Relaxed structures from a DFT study of interstitial Cu at the intrinsic stacking fault on (111) in ZnTe (F-43m)

They can include metastable forms and reference structures, such as a clean host or a free molecule. Learned potentials proposed many of the starting structures, and made any amorphous part.

A guest at one site (CuTe96Zn96, charge +1), relaxed in r2SCAN:
193
Lattice="12.9704 -7.4884 0 0 14.9769 0 0 0 28.2747" pbc="T T T"
Te 6.491 -3.742 2.63
Te 10.814 -3.74 2.63
Te 0.004 0.003 2.631
Te 4.328 0.003 2.629
Te 8.651 0.003 2.629
Te 2.166 3.747 2.629
Te 6.49 3.747 2.63
Te 10.814 3.747 2.632
Te 0.005 7.492 2.63
Te 4.328 7.491 2.629
Te 8.652 7.492 2.632
Te 2.168 11.236 2.63
Zn 8.653 -4.989 3.511
Zn 2.167 -1.245 3.51
Zn 6.49 -1.245 3.509
Zn 10.813 -1.244 3.509
Zn 0.005 2.499 3.51
Zn 4.328 2.499 3.509
Zn 8.652 2.499 3.51
Zn 2.166 6.244 3.509
Zn 6.49 6.244 3.51
Zn 10.814 6.243 3.512
Zn 0.006 9.988 3.511
Zn 4.329 9.987 3.509
Te 8.655 -4.988 6.157
Te 2.168 -1.244 6.157
Te 6.492 -1.244 6.155
Te 10.814 -1.243 6.155
Te 0.006 2.5 6.157
Te 4.33 2.5 6.156
Te 8.655 2.501 6.155
Te 2.168 6.245 6.155
Te 6.493 6.245 6.155
Te 10.815 6.245 6.158
Te 0.007 9.99 6.157
Te 4.331 9.987 6.155
Zn 10.816 -6.237 7.034
Zn 4.331 -2.494 7.029
Zn 8.654 -2.492 7.032
Zn 2.168 1.252 7.031
Zn 6.493 1.253 7.028
Zn 10.816 1.253 7.033
Zn 0.006 4.997 7.029
Zn 4.331 4.998 7.028
Zn 8.654 4.996 7.033
Zn 2.169 8.741 7.032
Zn 6.493 8.741 7.033
Zn 0.007 12.486 7.034
Te 10.818 -6.237 9.685
Te 4.331 -2.495 9.679
Te 8.655 -2.491 9.682
Te 2.171 1.254 9.685
Te 6.498 1.254 9.678
Te 10.818 1.255 9.683
Te 0.005 4.999 9.679
Te 4.335 5 9.678
Te 8.655 4.997 9.682
Te 2.17 8.741 9.682
Te 6.495 8.742 9.683
Te 0.007 12.487 9.685
Zn 4.339 0.002 10.544
Zn 2.171 3.757 10.544
Zn 6.494 -3.74 10.561
Zn 10.815 -3.74 10.559
Zn 0.009 0.006 10.564
Zn 8.658 0.005 10.561
Zn 6.494 3.75 10.558
Zn 10.816 3.75 10.564
Zn 0.008 7.494 10.561
Zn 4.333 7.496 10.561
Zn 8.655 7.492 10.563
Zn 2.169 11.237 10.559
Te 6.494 -3.739 13.224
Te 10.812 -3.74 13.223
Te 0.01 0.006 13.238
Te 4.36 -0.008 13.214
Te 8.662 0.006 13.225
Te 2.173 3.78 13.214
Te 6.497 3.751 13.223
Te 10.817 3.753 13.226
Te 0.009 7.494 13.224
Te 4.336 7.499 13.225
Te 8.658 7.492 13.226
Te 2.167 11.234 13.223
Zn 2.202 1.272 13.967
Zn 10.811 -6.23 14.115
Zn 8.652 -2.489 14.11
Zn 12.964 -2.488 14.106
Zn 6.508 1.26 14.105
Zn 10.821 1.257 14.11
Zn 4.345 5.007 14.105
Zn 8.657 4.998 14.116
Zn 2.17 8.738 14.11
Zn 6.499 8.743 14.11
Zn 0.01 12.478 14.115
Zn 4.327 12.472 14.105
Te 2.117 1.223 16.727
Te 8.65 -2.496 16.771
Te 12.949 -2.491 16.772
Te 10.814 1.25 16.771
Te 6.495 1.25 16.772
Te 4.33 5 16.772
Te 8.644 4.991 16.777
Te 12.963 4.982 16.776
Te 2.163 8.739 16.771
Te 6.489 8.741 16.771
Te 10.796 8.736 16.776
Te 4.317 12.46 16.772
Zn 4.366 -0.049 17.623
Zn 2.14 3.807 17.623
Zn 10.796 -3.754 17.673
Zn 6.496 -3.744 17.66
Zn 8.662 -0.006 17.651
Zn 6.489 3.746 17.666
Zn 10.8 3.739 17.668
Zn 0.006 7.498 17.66
Zn 4.326 7.505 17.651
Zn 8.638 7.484 17.668
Zn 12.919 7.459 17.678
Zn 2.147 11.227 17.673
Cu 3.176 1.834 19.012
Te 6.489 -3.741 20.307
Te 10.797 -3.742 20.316
Te 8.69 0.023 20.299
Te 6.494 3.75 20.315
Te 10.812 3.749 20.313
Te 0.005 7.49 20.307
Te 4.365 7.514 20.299
Te 8.652 7.49 20.313
Te 12.966 7.486 20.317
Te 2.157 11.222 20.316
Te 4.339 -0.057 20.353
Te 2.12 3.787 20.353
Zn 12.922 -5.011 21.228
Zn 6.631 -1.284 21.235
Zn 10.827 -1.254 21.216
Zn 8.66 2.51 21.217
Zn 12.963 2.497 21.212
Zn 6.503 6.245 21.217
Zn 10.799 6.235 21.215
Zn 2.204 6.385 21.235
Zn 4.327 10.004 21.216
Zn 8.644 9.978 21.212
Zn 2.121 13.697 21.228
Zn 4.364 2.52 21.261
Te 8.645 -4.992 23.849
Te -0.001 9.983 23.849
Te 12.963 -4.993 23.858
Te 6.485 -1.245 23.855
Te 10.807 -1.245 23.85
Te 4.317 2.493 23.868
Te 8.651 2.5 23.852
Te 2.164 6.239 23.855
Te 6.49 6.242 23.852
Te 10.809 6.241 23.852
Te 4.325 9.982 23.85
Te 2.157 13.723 23.858
Zn 8.651 -2.5 24.742
Zn 12.962 -2.495 24.739
Zn 2.147 1.24 24.745
Zn 10.811 1.25 24.742
Zn 6.497 1.253 24.741
Zn 4.333 5 24.741
Zn 8.651 4.995 24.744
Zn 12.963 4.987 24.744
Zn 2.161 8.742 24.742
Zn 6.488 8.738 24.742
Zn 10.8 8.734 24.744
Zn 4.32 12.473 24.739
Te 10.81 -6.239 27.381
Te 4.328 -2.494 27.376
Te 8.65 -2.494 27.379
Te 2.163 1.249 27.381
Te 6.487 1.25 27.378
Te 10.811 1.25 27.379
Te 0.004 4.996 27.376
Te 4.326 4.993 27.378
Te 8.65 4.995 27.381
Te 2.165 8.738 27.379
Te 6.488 8.738 27.379
Te 0.002 12.481 27.381
Zn 6.489 -3.743 28.263
Zn 10.813 -3.742 28.262
Zn 0 0 28.265
Zn 4.326 0.001 28.262
Zn 8.65 0.002 28.263
Zn 2.164 3.746 28.262
Zn 6.489 3.747 28.263
Zn 10.811 3.746 28.265
Zn 0.002 7.492 28.263
Zn 4.327 7.491 28.263
Zn 8.649 7.49 28.265
Zn 2.166 11.235 28.262

A guest at one site (CuTe96Zn96, charge +1), relaxed in r2SCAN:
193
Lattice="12.9704 -7.4884 0 0 14.9769 0 0 0 28.2747" pbc="T T T"
Te 6.485 -3.739 2.63
Te 10.805 -3.738 2.626
Te -0.001 0.006 2.628
Te 4.322 0.005 2.628
Te 8.646 0.006 2.628
Te 12.969 0.005 2.628
Te 2.16 3.751 2.627
Te 6.485 3.751 2.627
Te 10.81 3.751 2.626
Te 4.323 7.494 2.63
Te 8.647 7.494 2.628
Te 2.161 11.238 2.63
Zn 8.646 -4.988 3.506
Zn 12.967 -4.985 3.498
Zn 2.161 -1.243 3.503
Zn 6.484 -1.243 3.503
Zn 10.807 -1.242 3.505
Zn 4.323 2.503 3.499
Zn 8.649 2.503 3.498
Zn 2.16 6.247 3.504
Zn 6.485 6.247 3.504
Zn 10.808 6.246 3.505
Zn -0.001 9.989 3.506
Zn 4.323 9.99 3.505
Te 12.961 -4.982 6.147
Te 8.654 2.507 6.147
Te 8.646 -4.988 6.157
Te 2.16 -1.244 6.155
Te 6.485 -1.243 6.155
Te 10.807 -1.242 6.155
Te 4.323 2.503 6.15
Te 2.16 6.247 6.154
Te 6.485 6.247 6.154
Te 10.809 6.246 6.155
Te -0.001 9.989 6.157
Te 4.323 9.987 6.155
Zn 10.807 -6.237 7.031
Zn 4.323 -2.495 7.019
Zn 8.648 -2.492 7.029
Zn 2.151 1.259 7.002
Zn 6.494 1.26 7.002
Zn 10.808 1.252 7.031
Zn -0.001 5 7.029
Zn 4.323 5 7.024
Zn 8.646 5 7.029
Zn 12.968 4.996 7.029
Zn 2.16 8.742 7.031
Zn 6.485 8.742 7.031
Te 10.808 -6.237 9.685
Te 8.649 -2.496 9.684
Te 12.967 -2.487 9.681
Te 2.13 1.274 9.661
Te 6.516 1.274 9.661
Te 10.807 1.251 9.685
Te 4.323 5.003 9.678
Te 8.649 5.001 9.682
Te 12.966 4.992 9.684
Te 2.161 8.741 9.684
Te 6.484 8.741 9.684
Te 4.323 12.474 9.682
Zn 4.323 0.036 10.346
Zn 6.495 -3.744 10.569
Zn 10.813 -3.743 10.567
Zn 8.655 -0.008 10.566
Zn 10.803 3.745 10.567
Zn 2.162 3.768 10.559
Zn 6.484 3.768 10.559
Zn 0 7.495 10.568
Zn 4.323 7.497 10.568
Zn 8.646 7.495 10.568
Zn 12.961 7.481 10.566
Zn 2.15 11.233 10.569
Te 4.323 -0.076 13.123
Te 10.812 -3.752 13.228
Te 8.648 -0.016 13.234
Te 12.967 -0.01 13.229
Te 2.163 3.745 13.223
Te 6.483 3.745 13.223
Te 10.805 3.736 13.228
Te 4.323 7.483 13.228
Te 8.65 7.478 13.229
Te 12.968 7.473 13.234
Te 2.154 11.211 13.23
Te 6.491 11.211 13.23
Zn 8.648 -2.517 14.119
Zn 12.964 -2.501 14.127
Zn 10.812 1.244 14.122
Zn 2.129 1.256 14.078
Zn 6.517 1.255 14.078
Zn 4.323 4.994 14.118
Zn 8.652 4.988 14.127
Zn 12.968 4.972 14.119
Zn 2.157 8.716 14.127
Zn 6.488 8.717 14.127
Zn 10.804 8.732 14.122
Zn 4.323 12.417 14.126
Cu 4.323 0.836 15.497
Te 10.814 -6.244 16.778
Te 8.649 -2.535 16.773
Te 12.968 -2.491 16.781
Te 10.803 1.245 16.778
Te 2.132 1.283 16.821
Te 6.514 1.283 16.822
Te 4.323 5.012 16.774
Te 8.648 4.997 16.782
Te 12.967 4.954 16.773
Te 2.16 8.731 16.782
Te 6.487 8.731 16.782
Te 4.323 12.469 16.792
Zn 10.825 -3.754 17.687
Zn 8.714 -0.081 17.687
Zn 12.969 0.003 17.681
Zn 10.792 3.735 17.687
Zn 2.172 3.812 17.703
Zn 6.475 3.812 17.702
Zn 12.903 7.407 17.687
Zn 4.323 7.504 17.685
Zn 8.648 7.491 17.681
Zn 2.157 11.213 17.691
Zn 6.49 11.213 17.691
Zn 4.323 -0.07 17.832
Te 10.806 -3.74 20.321
Te 0.004 0.005 20.316
Te 8.642 0.005 20.316
Te 12.967 0.005 20.319
Te 10.81 3.748 20.321
Te 2.158 3.759 20.331
Te 6.488 3.759 20.331
Te 4.323 7.493 20.322
Te 8.649 7.493 20.319
Te 2.161 11.23 20.325
Te 6.484 11.23 20.325
Te 4.323 0.008 20.4
Zn 8.649 -4.992 21.212
Zn 12.965 -4.983 21.209
Zn 6.506 -1.264 21.227
Zn 10.81 -1.244 21.209
Zn 4.323 2.537 21.227
Zn 8.651 2.506 21.21
Zn 12.967 2.496 21.212
Zn 10.806 6.245 21.209
Zn 2.16 6.257 21.217
Zn 6.486 6.257 21.217
Zn 4.323 9.984 21.217
Zn 2.14 13.713 21.227
Te 10.807 -1.244 23.847
Te -0.001 2.499 23.847
Te 8.647 2.499 23.847
Te 10.809 6.245 23.847
Te 8.647 -4.989 23.851
Te 2.157 -1.246 23.861
Te 6.488 -1.246 23.861
Te 4.323 2.505 23.861
Te 12.969 2.5 23.851
Te 2.16 6.248 23.854
Te 6.485 6.248 23.854
Te 4.323 9.988 23.854
Zn 10.808 -6.237 24.734
Zn 4.323 -2.495 24.738
Zn 8.651 -2.495 24.739
Zn 12.969 -2.492 24.732
Zn 2.158 1.254 24.737
Zn 6.487 1.254 24.737
Zn 10.808 1.251 24.734
Zn 4.323 5.004 24.74
Zn 8.647 4.997 24.732
Zn 12.965 4.993 24.739
Zn 2.16 8.743 24.738
Zn 6.486 8.743 24.738
Te 10.808 -6.236 27.376
Te 4.323 -2.491 27.379
Te 8.647 -2.492 27.379
Te 12.969 -2.491 27.374
Te 2.16 1.254 27.378
Te 6.485 1.254 27.378
Te 10.807 1.253 27.376
Te 4.323 5 27.38
Te 8.647 4.997 27.374
Te 12.969 4.997 27.379
Te 2.16 8.742 27.379
Te 6.485 8.742 27.379
Zn 6.485 -3.739 28.259
Zn 10.808 -3.74 28.256
Zn -0.001 0.005 28.257
Zn 4.323 0.005 28.257
Zn 8.646 0.005 28.257
Zn 12.969 0.004 28.256
Zn 10.807 3.749 28.256
Zn 2.16 3.751 28.255
Zn 6.485 3.751 28.256
Zn 4.323 7.495 28.259
Zn 8.647 7.493 28.256
Zn 2.16 11.237 28.259

A guest at one site (CuTe96Zn96, charge +1), relaxed in r2SCAN:
193
Lattice="12.9704 -7.4884 0 0 14.9769 0 0 0 28.2747" pbc="T T T"
Te 10.807 -3.744 2.626
Te 0 0 2.626
Te 4.323 -0.001 2.625
Te 8.646 0 2.626
Te 12.968 0 2.626
Te 2.16 3.744 2.625
Te 6.485 3.744 2.625
Te 10.809 3.745 2.626
Te 4.323 7.487 2.626
Te 8.648 7.489 2.626
Te 2.161 11.231 2.626
Te 6.484 11.231 2.626
Zn 8.646 -4.992 3.5
Zn 12.969 -4.992 3.498
Zn 6.485 -1.25 3.498
Zn 10.807 -1.248 3.5
Zn 4.323 2.496 3.495
Zn 8.648 2.497 3.498
Zn 2.16 6.241 3.498
Zn 6.486 6.241 3.498
Zn 10.809 6.241 3.5
Zn -0.001 9.984 3.5
Zn 4.323 9.983 3.5
Zn 2.161 13.727 3.498
Te 4.323 2.496 6.148
Te 8.646 -4.993 6.153
Te 12.967 -4.992 6.151
Te 6.485 -1.251 6.151
Te 10.806 -1.247 6.153
Te 8.649 2.497 6.151
Te 2.159 6.242 6.151
Te 6.487 6.242 6.151
Te 10.81 6.242 6.153
Te -0.001 9.984 6.153
Te 4.323 9.981 6.153
Te 2.16 13.726 6.151
Zn 10.807 -6.24 7.027
Zn 8.647 -2.498 7.027
Zn 12.968 -2.495 7.018
Zn 2.16 1.247 7.01
Zn 6.486 1.247 7.01
Zn 10.81 1.248 7.027
Zn 4.323 4.994 7.01
Zn 8.649 4.993 7.018
Zn 2.16 8.737 7.027
Zn 6.486 8.737 7.027
Zn -0.001 12.479 7.027
Zn 4.323 12.478 7.018
Te 10.806 -6.239 9.683
Te 8.646 -2.498 9.683
Te 12.963 -2.492 9.676
Te 2.155 1.245 9.669
Te 6.49 1.245 9.669
Te 10.81 1.25 9.683
Te 4.323 4.999 9.669
Te 8.654 4.996 9.676
Te 2.159 8.737 9.683
Te 6.487 8.737 9.683
Te 0 12.478 9.683
Te 4.323 12.472 9.676
Zn 4.323 -0.002 10.504
Zn 2.16 3.745 10.505
Zn 6.486 3.745 10.505
Zn 6.485 -3.745 10.563
Zn 10.808 -3.744 10.563
Zn 8.651 -0.003 10.553
Zn 10.808 3.744 10.563
Zn -0.001 7.489 10.563
Zn 4.323 7.494 10.553
Zn 8.647 7.488 10.563
Zn 12.965 7.486 10.553
Zn 2.161 11.232 10.563
Te 6.49 -3.747 13.23
Te 10.803 -3.749 13.23
Te 4.323 -0.063 13.193
Te 8.662 -0.009 13.22
Te 10.813 3.74 13.23
Te 2.107 3.775 13.193
Te 6.538 3.775 13.193
Te 0 7.494 13.23
Te 4.323 7.506 13.22
Te 8.645 7.494 13.23
Te 12.955 7.479 13.22
Te 2.155 11.23 13.23
Cu 4.323 2.496 13.593
Zn 10.806 -6.237 14.145
Zn 8.644 -2.5 14.145
Zn 10.81 1.251 14.145
Zn 2.157 8.736 14.145
Zn 6.488 8.736 14.145
Zn 0.001 12.477 14.145
Zn 12.864 -2.436 14.213
Zn 2.099 1.212 14.153
Zn 6.546 1.212 14.153
Zn 4.322 5.063 14.153
Zn 8.751 5.053 14.213
Zn 4.322 12.359 14.213
Te 10.808 -6.24 16.79
Te 8.646 -2.497 16.79
Te 12.966 -2.494 16.825
Te 2.156 1.245 16.789
Te 6.49 1.245 16.789
Te 10.808 1.249 16.79
Te 4.323 4.998 16.789
Te 8.65 4.994 16.825
Te 2.161 8.736 16.79
Te 6.485 8.736 16.79
Te 0 12.48 16.79
Te 4.323 12.476 16.825
Zn 6.497 -3.751 17.696
Zn 10.796 -3.751 17.696
Zn 4.323 0.007 17.687
Zn 8.657 -0.006 17.691
Zn 2.167 3.741 17.687
Zn 6.479 3.741 17.687
Zn 10.82 3.738 17.696
Zn -0.001 7.502 17.696
Zn 4.323 7.501 17.691
Zn 8.647 7.502 17.696
Zn 12.959 7.482 17.692
Zn 2.149 11.225 17.696
Te 10.805 -3.745 20.329
Te 0 0 20.324
Te 4.323 0.001 20.32
Te 8.646 0 20.324
Te 12.969 0.002 20.329
Te 2.162 3.743 20.32
Te 6.483 3.743 20.32
Te 10.811 3.744 20.329
Te 4.323 7.488 20.324
Te 8.647 7.491 20.329
Te 2.159 11.23 20.329
Te 6.486 11.23 20.329
Zn 8.646 -4.992 21.219
Zn 2.161 -1.249 21.209
Zn 6.485 -1.249 21.209
Zn 10.807 -1.248 21.212
Zn -0.001 2.496 21.209
Zn 4.323 2.496 21.211
Zn 8.647 2.496 21.209
Zn 2.161 6.241 21.209
Zn 6.485 6.241 21.209
Zn 10.809 6.241 21.212
Zn -0.001 9.984 21.219
Zn 4.323 9.984 21.212
Te 2.162 -1.248 23.848
Te 6.484 -1.248 23.848
Te 0 2.497 23.848
Te 4.323 2.496 23.849
Te 8.645 2.496 23.848
Te 2.161 6.239 23.848
Te 6.485 6.239 23.848
Te 8.646 -4.993 23.856
Te 10.807 -1.248 23.851
Te 10.809 6.241 23.851
Te -0.001 9.984 23.856
Te 4.323 9.983 23.851
Zn 10.81 -6.24 24.733
Zn 4.323 -2.497 24.731
Zn 8.645 -2.495 24.733
Zn 2.161 1.248 24.731
Zn 6.485 1.248 24.731
Zn 10.806 1.248 24.733
Zn -0.001 4.992 24.731
Zn 4.323 4.992 24.731
Zn 8.647 4.992 24.731
Zn 2.162 8.735 24.733
Zn 6.484 8.735 24.733
Zn 0.001 12.482 24.733
Te 10.809 -6.24 27.376
Te 4.323 -2.497 27.374
Te 8.645 -2.496 27.376
Te 2.161 1.248 27.374
Te 6.484 1.248 27.374
Te 10.807 1.248 27.376
Te -0.001 4.992 27.374
Te 4.323 4.992 27.374
Te 8.647 4.992 27.374
Te 2.161 8.735 27.376
Te 6.484 8.735 27.376
Te 0 12.481 27.376
Zn 10.808 -3.744 28.252
Zn 0 0 28.253
Zn 4.323 -0.001 28.251
Zn 8.646 0 28.253
Zn 12.969 0 28.253
Zn 2.161 3.744 28.251
Zn 6.485 3.744 28.251
Zn 10.809 3.745 28.252
Zn 4.323 7.487 28.253
Zn 8.647 7.488 28.252
Zn 2.162 11.232 28.253
Zn 6.484 11.232 28.252

A guest at one site (CuTe96Zn96, charge +1), relaxed in r2SCAN:
193
Lattice="12.9704 -7.4884 0 0 14.9769 0 0 0 28.2747" pbc="T T T"
Te 6.479 -3.739 2.622
Te 10.799 -3.743 2.623
Te 4.321 -0.007 2.624
Te 8.649 -0.002 2.623
Te 12.964 0.007 2.623
Te 6.49 3.749 2.624
Te 10.801 3.746 2.622
Te 2.123 3.766 2.609
Te 4.322 7.495 2.622
Te 8.643 7.491 2.623
Te 12.964 7.486 2.622
Te 2.157 11.235 2.623
Zn 4.288 2.516 3.355
Zn 12.95 -5.001 3.495
Zn 6.495 -1.247 3.503
Zn 10.81 -1.249 3.504
Zn 8.651 2.487 3.503
Zn 12.963 2.502 3.499
Zn 6.48 6.249 3.494
Zn 10.801 6.239 3.499
Zn 2.159 6.262 3.495
Zn 4.32 9.992 3.499
Zn 8.638 9.987 3.499
Zn 2.151 13.729 3.495
Te 4.367 2.471 6.107
Te 12.963 -4.993 6.154
Te 6.496 -1.259 6.155
Te 10.815 -1.252 6.158
Te 8.662 2.492 6.155
Te 2.159 6.247 6.153
Te 6.509 6.242 6.153
Te 10.809 6.237 6.152
Te 0 9.987 6.152
Te 4.326 9.985 6.152
Te 8.644 9.983 6.152
Te 2.172 13.707 6.153
Zn 4.342 -2.504 7.049
Zn 8.659 -2.503 7.044
Zn 2.123 1.198 7.001
Zn 10.821 1.241 7.044
Zn 0 4.992 7.042
Zn 8.662 4.979 7.049
Zn 12.964 4.99 7.037
Zn 4.347 5.051 7.001
Zn 6.483 8.743 7.037
Zn 10.797 8.728 7.028
Zn 2.163 8.751 7.028
Zn 6.537 1.218 7.054
Cu 3.327 3.071 8.403
Te 8.647 -2.494 9.69
Te 12.966 -2.494 9.692
Te 2.148 1.187 9.731
Te 6.491 1.244 9.694
Te 10.806 1.246 9.69
Te 4.37 5.034 9.731
Te 8.662 4.991 9.693
Te 6.484 8.735 9.686
Te 2.123 8.761 9.678
Te 10.768 8.757 9.678
Te 0 12.482 9.686
Te 4.332 12.468 9.693
Zn 6.496 -3.746 10.594
Zn 10.8 -3.733 10.6
Zn 4.367 -0.035 10.611
Zn 8.658 -0.007 10.596
Zn 12.955 0.001 10.6
Zn 6.537 3.723 10.611
Zn 10.816 3.735 10.594
Zn 2.126 3.765 10.643
Zn 12.825 7.449 10.619
Zn 8.632 7.479 10.6
Zn 4.284 7.633 10.62
Zn 2.162 11.25 10.6
Te 6.49 -3.747 13.241
Te 10.811 -3.746 13.243
Te 4.334 -0.008 13.25
Te 8.652 -0.004 13.242
Te 6.497 3.738 13.25
Te 10.813 3.74 13.241
Te 0.002 7.487 13.243
Te 4.323 7.489 13.247
Te 8.648 7.485 13.244
Te 12.969 7.487 13.247
Te 2.165 11.232 13.244
Te 2.168 3.74 13.257
Zn 10.804 -6.238 14.145
Zn 8.649 -2.497 14.142
Zn 12.964 -2.493 14.144
Zn 2.173 1.236 14.139
Zn 6.496 1.241 14.149
Zn 10.81 1.246 14.143
Zn 4.339 4.988 14.139
Zn 8.659 4.991 14.146
Zn 2.157 8.738 14.145
Zn 6.492 8.739 14.142
Zn 0.001 12.472 14.142
Zn 4.329 12.47 14.146
Te 10.808 -6.241 16.789
Te 8.648 -2.497 16.788
Te 2.162 1.245 16.783
Te 6.486 1.247 16.791
Te 10.809 1.247 16.788
Te 0.002 4.991 16.787
Te 4.326 4.993 16.783
Te 8.65 4.991 16.79
Te 2.161 8.736 16.789
Te 6.486 8.735 16.787
Te 0.001 12.48 16.787
Te 4.325 12.478 16.79
Zn 6.488 -3.746 17.678
Zn 10.809 -3.744 17.677
Zn 4.324 -0.003 17.676
Zn 8.649 -0.002 17.678
Zn 2.164 3.743 17.673
Zn 6.488 3.744 17.676
Zn 10.811 3.742 17.678
Zn 0 7.488 17.677
Zn 4.324 7.489 17.676
Zn 8.647 7.487 17.677
Zn 2.162 11.233 17.677
Zn -0.001 14.975 17.676
Te 6.485 -3.745 20.318
Te 10.808 -3.744 20.317
Te 0 0 20.315
Te 4.322 0 20.316
Te 8.646 0 20.317
Te 2.162 3.744 20.313
Te 6.484 3.745 20.316
Te 10.809 3.744 20.318
Te -0.001 7.488 20.317
Te 4.323 7.488 20.315
Te 8.646 7.489 20.317
Te 2.161 11.232 20.317
Zn 8.647 -4.992 21.197
Zn 2.161 -1.248 21.196
Zn 6.484 -1.248 21.196
Zn 10.807 -1.248 21.195
Zn 0 2.496 21.195
Zn 4.323 2.496 21.196
Zn 8.646 2.497 21.196
Zn 2.161 6.24 21.195
Zn 6.484 6.241 21.196
Zn 10.808 6.24 21.196
Zn -0.001 9.984 21.197
Zn 4.323 9.985 21.196
Te 8.645 -4.992 23.843
Te 12.969 -4.992 23.841
Te 2.159 -1.247 23.842
Te 6.483 -1.247 23.843
Te 10.805 -1.246 23.841
Te 4.322 2.497 23.842
Te 8.645 2.497 23.843
Te 12.969 2.497 23.843
Te 2.16 6.241 23.841
Te 6.483 6.242 23.842
Te 10.807 6.241 23.843
Te 4.321 9.985 23.843
Zn 10.807 -6.239 24.719
Zn 4.321 -2.495 24.718
Zn 8.645 -2.495 24.719
Zn 12.966 -2.494 24.713
Zn 2.16 1.249 24.718
Zn 6.483 1.249 24.718
Zn 10.807 1.249 24.719
Zn 4.322 4.993 24.718
Zn 8.645 4.994 24.718
Zn 12.968 4.993 24.719
Zn 2.16 8.737 24.719
Zn 6.483 8.738 24.719
Te 10.805 -6.239 27.37
Te 8.644 -2.495 27.369
Te 12.961 -2.491 27.363
Te 2.158 1.249 27.37
Te 6.484 1.249 27.371
Te 10.806 1.25 27.369
Te 4.321 4.994 27.37
Te 8.644 4.995 27.369
Te 12.967 4.993 27.37
Te 2.159 8.738 27.37
Te 6.482 8.739 27.37
Te 4.32 12.481 27.369
Zn 6.482 -3.742 28.243
Zn 10.804 -3.744 28.243
Zn 4.321 0 28.237
Zn 8.646 0 28.243
Zn 12.968 0.004 28.243
Zn 6.484 3.746 28.237
Zn 10.805 3.745 28.243
Zn 2.151 3.75 28.223
Zn 4.321 7.492 28.241
Zn 8.643 7.491 28.244
Zn 12.966 7.489 28.241
Zn 2.158 11.235 28.244
